Relaxed structures: Ba3In2O5Se

In Ba3In2O5Se, every Ba atom was replaced by Sr or Pb. Each began in the structure of Ba3In2O5Se, and the atoms and the lattice relaxed within its symmetry.

Ba3In2O5Se (P4/mmm), relaxed in LDA (GPAW):
{"group": "P4/mmm", "cell": {"a": 4.167, "c": 11.415}, "sites": [["Ba", "1a", 0, 0, 0], ["Ba", "2g", 0, 0, 0.347], ["In", "2h", 0.5, 0.5, 0.1793], ["O", "1c", 0.5, 0.5, 0], ["O", "4i", 0, 0.5, 0.2015], ["Se", "1d", 0.5, 0.5, 0.5]]}

Ba3In2O5Se (P4/mmm), relaxed in HSE12s (our DFT code):
{"group": "P4/mmm", "cell": {"a": 4.194, "c": 11.698}, "sites": [["Ba", "1a", 0, 0, 0], ["Ba", "2g", 0, 0, 0.3445], ["In", "2h", 0.5, 0.5, 0.176], ["O", "1c", 0.5, 0.5, 0], ["O", "4i", 0, 0.5, 0.2001], ["Se", "1d", 0.5, 0.5, 0.5]]}

Sr3In2O5Se (P4/mmm), unstable to distortion according to a learned potential, relaxed in HSE06 (our DFT code):
{"group": "P4/mmm", "cell": {"a": 4.144, "c": 11.156}, "sites": [["In", "2h", 0.5, 0.5, 0.1856], ["O", "1c", 0.5, 0.5, 0], ["O", "4i", 0, 0.5, 0.2094], ["Se", "1d", 0.5, 0.5, 0.5], ["Sr", "1a", 0, 0, 0], ["Sr", "2g", 0, 0, 0.342]]}

Sr3In2O5Se (P4/mmm), unstable to distortion according to a learned potential, relaxed in r2SCAN (our DFT code):
{"group": "P4/mmm", "cell": {"a": 4.153, "c": 11.116}, "sites": [["In", "2h", 0.5, 0.5, 0.1865], ["O", "1c", 0.5, 0.5, 0], ["O", "4i", 0, 0.5, 0.2094], ["Se", "1d", 0.5, 0.5, 0.5], ["Sr", "1a", 0, 0, 0], ["Sr", "2g", 0, 0, 0.3424]]}

Sr3In2O5Se (P4/mmm), unstable to distortion according to a learned potential, relaxed in HSE12s (our DFT code):
{"group": "P4/mmm", "cell": {"a": 4.126, "c": 11.113}, "sites": [["In", "2h", 0.5, 0.5, 0.1853], ["O", "1c", 0.5, 0.5, 0], ["O", "4i", 0, 0.5, 0.2089], ["Se", "1d", 0.5, 0.5, 0.5], ["Sr", "1a", 0, 0, 0], ["Sr", "2g", 0, 0, 0.3417]]}

Pb3In2O5Se (P4/mmm), unstable to distortion according to a learned potential, relaxed in HSE06 (our DFT code):
{"group": "P4/mmm", "cell": {"a": 4.158, "c": 10.96}, "sites": [["In", "2h", 0.5, 0.5, 0.1896], ["O", "1c", 0.5, 0.5, 0], ["O", "4i", 0, 0.5, 0.2117], ["Pb", "1a", 0, 0, 0], ["Pb", "2g", 0, 0, 0.3503], ["Se", "1d", 0.5, 0.5, 0.5]]}

Pb3In2O5Se (P4/mmm), unstable to distortion according to a learned potential, relaxed in LDA (GPAW):
{"group": "P4/mmm", "cell": {"a": 4.119, "c": 10.623}, "sites": [["In", "2h", 0.5, 0.5, 0.1932], ["O", "1c", 0.5, 0.5, 0], ["O", "4i", 0, 0.5, 0.2138], ["Pb", "1a", 0, 0, 0], ["Pb", "2g", 0, 0, 0.3516], ["Se", "1d", 0.5, 0.5, 0.5]]}

Pb3In2O5Se (P4/mmm), unstable to distortion according to a learned potential, relaxed in HSE12s (our DFT code):
{"group": "P4/mmm", "cell": {"a": 4.139, "c": 10.929}, "sites": [["In", "2h", 0.5, 0.5, 0.1891], ["O", "1c", 0.5, 0.5, 0], ["O", "4i", 0, 0.5, 0.2113], ["Pb", "1a", 0, 0, 0], ["Pb", "2g", 0, 0, 0.3498], ["Se", "1d", 0.5, 0.5, 0.5]]}

Sr3In2O5Se (P4/mmm), held on the lattice of Ba3In2O5Se, relaxed in HSE06 (our DFT code):
{"group": "P4/mmm", "cell": {"a": 4.211, "c": 11.73}, "sites": [["In", "2h", 0.5, 0.5, 0.179], ["O", "1c", 0.5, 0.5, 0], ["O", "4i", 0, 0.5, 0.2051], ["Se", "1d", 0.5, 0.5, 0.5], ["Sr", "1a", 0, 0, 0], ["Sr", "2g", 0, 0, 0.3366]]}

Sr3In2O5Se (P4/mmm), held on the lattice of Ba3In2O5Se, relaxed in PBEsol (our DFT code):
{"group": "P4/mmm", "cell": {"a": 4.209, "c": 11.503}, "sites": [["In", "2h", 0.5, 0.5, 0.1825], ["O", "1c", 0.5, 0.5, 0], ["O", "4i", 0, 0.5, 0.2077], ["Se", "1d", 0.5, 0.5, 0.5], ["Sr", "1a", 0, 0, 0], ["Sr", "2g", 0, 0, 0.3377]]}

Sr3In2O5Se (P4/mmm), held on the lattice of Ba3In2O5Se, relaxed in r2SCAN (our DFT code):
{"group": "P4/mmm", "cell": {"a": 4.223, "c": 11.701}, "sites": [["In", "2h", 0.5, 0.5, 0.1796], ["O", "1c", 0.5, 0.5, 0], ["O", "4i", 0, 0.5, 0.2051], ["Se", "1d", 0.5, 0.5, 0.5], ["Sr", "1a", 0, 0, 0], ["Sr", "2g", 0, 0, 0.3367]]}

Sr3In2O5Se (P4/mmm), held on the lattice of Ba3In2O5Se, relaxed in HSE12s (our DFT code):
{"group": "P4/mmm", "cell": {"a": 4.194, "c": 11.701}, "sites": [["In", "2h", 0.5, 0.5, 0.1784], ["O", "1c", 0.5, 0.5, 0], ["O", "4i", 0, 0.5, 0.2042], ["Se", "1d", 0.5, 0.5, 0.5], ["Sr", "1a", 0, 0, 0], ["Sr", "2g", 0, 0, 0.3358]]}
